Relaxed crystal structures

GeSe3 (C2/m), relaxed in r2SCAN+rVV10:
{"group": "C2/m", "cell": {"a": 10.826, "b": 7.724, "c": 6.227, "beta": 115.93}, "sites": [["Ge", "4i", 0.0004, 0, 0.7493], ["Se", "4g", 0, 0.2316, 0], ["Se", "4i", 0.1845, 0, 0.6387], ["Se", "4i", 0.3957, 0, 0.3555]]}

GeSe3 (C2221), relaxed in r2SCAN+rVV10:
{"group": "C222_1", "cell": {"a": 5.562, "b": 29.268, "c": 5.605}, "sites": [["Ge", "4b", 0, 0.0428, 0.25], ["Ge", "4b", 0, 0.6299, 0.25], ["Se", "4a", 0.2594, 0, 0], ["Se", "8c", 0.2477, 0.0865, 0.5062], ["Se", "8c", 0.7543, 0.1698, 0.5211], ["Se", "4b", 0, 0.2835, 0.25]]}

GeSe3 (P21/c), relaxed in r2SCAN+rVV10:
{"group": "P2_1/c", "cell": {"a": 6.462, "b": 11.297, "c": 6.868, "beta": 84.74}, "sites": [["Ge", "4e", 0.7656, 0.7809, 0.9772], ["Se", "4e", 0.5595, 0.6695, 0.7687], ["Se", "4e", 0.8896, 0.9479, 0.7925], ["Se", "4e", 0.0653, 0.8251, 0.5575]]}

GeSe3 (P21/c), relaxed in r2SCAN+rVV10:
{"group": "P2_1/c", "cell": {"a": 6.404, "b": 10.708, "c": 6.811, "beta": 109.12}, "sites": [["Ge", "4e", 0.719, 0.7896, 0.8871], ["Se", "4e", 0.5094, 0.6567, 0.6063], ["Se", "4e", 0.8263, 0.9616, 0.7226], ["Se", "4e", 0.0372, 0.8241, 0.5944]]}

GeSe3 (Cc), relaxed in r2SCAN+rVV10:
{"group": "Cc", "cell": {"a": 6.452, "b": 11.655, "c": 6.926, "beta": 110.12}, "sites": [["Ge", "4a", 0.719, 0.0206, 0.8871], ["Se", "4a", 0.4854, 0.9358, 0.5734], ["Se", "4a", 0.8481, 0.192, 0.7867], ["Se", "4a", 0.0256, 0.0929, 0.5921]]}

GeSe3 (Pmn21), relaxed in r2SCAN+rVV10:
{"group": "Pmn2_1", "cell": {"a": 26.714, "b": 5.653, "c": 5.831}, "sites": [["Ge", "4b", 0.2047, 0.0002, 0.493], ["Ge", "4b", 0.1116, 0.4956, 0.5], ["Se", "4b", 0.2499, 0.2523, 0.2426], ["Se", "4b", 0.1611, 0.2558, 0.7451], ["Se", "4b", 0.158, 0.746, 0.2488], ["Se", "4b", 0.0697, 0.732, 0.7797], ["Se", "4b", 0.0694, 0.2298, 0.2512], ["Se", "2a", 0, 0.9073, 0.5898], ["Se", "2a", 0, 0.4318, 0.0804]]}

GeSe3 (P1), relaxed in r2SCAN+rVV10:
{"group": "P1", "cell": {"a": 6.364, "b": 6.421, "c": 54.29, "alpha": 89.44, "beta": 88.48, "gamma": 79.92}, "sites": [["Ge", "1a", 0, 0.5, 0.0365], ["Ge", "1a", 0.4889, 0.493, 0.0747], ["Ge", "1a", 0.4913, -0.0102, 0.1112], ["Ge", "1a", -0.0176, -0.0085, 0.1486], ["Ge", "1a", -0.0278, 0.49, 0.1857], ["Ge", "1a", 0.4639, 0.4881, 0.2231], ["Ge", "1a", 0.456, -0.0135, 0.2602], ["Ge", "1a", -0.0521, -0.0152, 0.2976], ["Ge", "1a", -0.0603, 0.4832, 0.3347], ["Ge", "1a", 0.4315, 0.4815, 0.3721], ["Ge", "1a", 0.4234, -0.0202, 0.4092], ["Ge", "1a", -0.0848, -0.0219, 0.4466], ["Ge", "1a", -0.0929, 0.4765, 0.4837], ["Ge", "1a", 0.399, 0.4748, 0.5211], ["Ge", "1a", 0.3907, -0.0269, 0.5582], ["Ge", "1a", -0.1174, -0.0284, 0.5956], ["Ge", "1a", -0.1238, 0.4698, 0.6327], ["Ge", "1a", 0.3688, 0.4653, 0.6701], ["Ge", "1a", 0.3504, -0.0346, 0.7068], ["Ge", "1a", -0.1542, -0.0305, 0.745], ["Se", "1a", 0.1264, 0.1279, 0.0313], ["Se", "1a", 0.619, 0.6228, 0.0373], ["Se", "1a", 0.1154, 0.6232, 0.0741], ["Se", "1a", 0.6156, 0.1224, 0.0735], ["Se", "1a", 0.1183, 0.1173, 0.1113], ["Se", "1a", 0.6085, 0.6182, 0.1118], ["Se", "1a", 0.105, 0.6205, 0.1485], ["Se", "1a", 0.6091, 0.1142, 0.1485], ["Se", "1a", 0.098, 0.1194, 0.1858], ["Se", "1a", 0.5987, 0.6124, 0.1857], ["Se", "1a", 0.0905, 0.6115, 0.2231], ["Se", "1a", 0.5889, 0.1175, 0.2231], ["Se", "1a", 0.0826, 0.1095, 0.2602], ["Se", "1a", 0.5808, 0.6158, 0.2603], ["Se", "1a", 0.0726, 0.6142, 0.2976], ["Se", "1a", 0.5744, 0.1079, 0.2976], ["Se", "1a", 0.0646, 0.1125, 0.3348], ["Se", "1a", 0.5663, 0.6061, 0.3347], ["Se", "1a", 0.0581, 0.6046, 0.3721], ["Se", "1a", 0.5563, 0.1108, 0.3721], ["Se", "1a", 0.05, 0.1028, 0.4092], ["Se", "1a", 0.5483, 0.6092, 0.4093], ["Se", "1a", 0.04, 0.6075, 0.4466], ["Se", "1a", 0.5418, 0.1012, 0.4466], ["Se", "1a", 0.032, 0.1058, 0.4838], ["Se", "1a", 0.5337, 0.5994, 0.4837], ["Se", "1a", 0.0255, 0.5979, 0.5211], ["Se", "1a", 0.5236, 0.1041, 0.5211], ["Se", "1a", 0.0173, 0.0963, 0.5582], ["Se", "1a", 0.5158, 0.6025, 0.5583], ["Se", "1a", 0.0081, 0.601, 0.5955], ["Se", "1a", 0.5091, 0.0942, 0.5956], ["Se", "1a", -0.0009, 0.0989, 0.6328], ["Se", "1a", 0.5029, 0.592, 0.6328], ["Se", "1a", -0.0043, 0.5926, 0.67], ["Se", "1a", 0.4867, 0.0937, 0.6697], ["Se", "1a", -0.0233, 0.095, 0.7072], ["Se", "1a", 0.4763, 0.5942, 0.7078], ["Se", "1a", -0.0293, 0.5957, 0.7502], ["Se", "1a", 0.4647, 0.0886, 0.7444], ["Se", "1a", -0.0612, 0.1323, 0.7818], ["Se", "1a", 0.152, 0.6323, 0.7868], ["Se", "1a", 0.509, 0.6278, 0.7754], ["Se", "1a", 0.6047, 0.291, 0.7961], ["Se", "1a", 0.1067, 0.6669, -0.0004], ["Se", "1a", 0.3204, 0.1554, 0.9939], ["Se", "1a", 0.6702, 0.17, 1.0049], ["Se", "1a", 0.7753, 0.8264, 0.9861], ["Se", "1a", 0.2874, 0.4307, 0.8547], ["Se", "1a", 0.782, 0.9211, 0.8531], ["Se", "1a", 0.4328, 0.9366, 0.8379], ["Se", "1a", 0.9481, 0.4224, 0.8381], ["Se", "1a", 0.778, 0.2605, 0.8706], ["Se", "1a", 0.2667, 0.7783, 0.8707], ["Se", "1a", 0.5418, 0.1817, 0.9284], ["Se", "1a", 0.0434, 0.6809, 0.9262], ["Se", "1a", 0.6953, 0.6906, 0.911], ["Se", "1a", 0.1996, 0.1954, 0.9108], ["Se", "1a", 1.0272, 0.0278, 0.9426], ["Se", "1a", 0.5376, 0.5259, 0.9442]]}

GeSe3 (Pna21), relaxed in r2SCAN+rVV10:
{"group": "Pna2_1", "cell": {"a": 5.878, "b": 10.999, "c": 6.804}, "sites": [["Ge", "4a", 0.9313, 0.8452, 0.134], ["Se", "4a", 0.7432, 0.02, 0.2645], ["Se", "4a", 0.3008, 0.8406, 0.2711], ["Se", "4a", 0.944, 0.8443, 0.7822]]}

GeSe3 (Cc), relaxed in r2SCAN+rVV10:
{"group": "Cc", "cell": {"a": 7.932, "b": 10.722, "c": 5.837, "beta": 118.33}, "sites": [["Ge", "4a", 0, 0.1002, 0], ["Se", "4a", 0.1105, 0.2866, 0.8907], ["Se", "4a", 0.1264, 0.096, 0.4584], ["Se", "4a", 0.6549, 0.0957, 0.7558]]}

GeSe3 (P-1), relaxed in r2SCAN+rVV10:
{"group": "P-1", "cell": {"a": 6.776, "b": 6.932, "c": 6.773, "alpha": 120.96, "beta": 67.63, "gamma": 118.54}, "sites": [["Ge", "2i", 0.1736, 0.937, 0.0169], ["Se", "2i", 0.2192, 0.2946, 0.0096], ["Se", "2i", 0.2607, 1.0053, 0.3609], ["Se", "2i", 0.371, 0.7042, 0.6726]]}

GeSe3 (P43), relaxed in r2SCAN+rVV10:
{"group": "P4_3", "cell": {"a": 6.913, "c": 8.846}, "sites": [["Ge", "4a", 0.1372, 0.2575, 0], ["Se", "4a", 0.0356, 0.7479, 0.0656], ["Se", "4a", 0.2093, 0.7379, 0.4975], ["Se", "4a", 0.2545, 0.5633, 0.9159]]}

GeSe3 (P43), relaxed in r2SCAN:
{"group": "P4_3", "cell": {"a": 7.015, "c": 9.058}, "sites": [["Ge", "4a", 0.1402, 0.2525, 0], ["Se", "4a", 0.0381, 0.7417, 0.068], ["Se", "4a", 0.2009, 0.7468, 0.4945], ["Se", "4a", 0.2552, 0.5586, 0.9253]]}
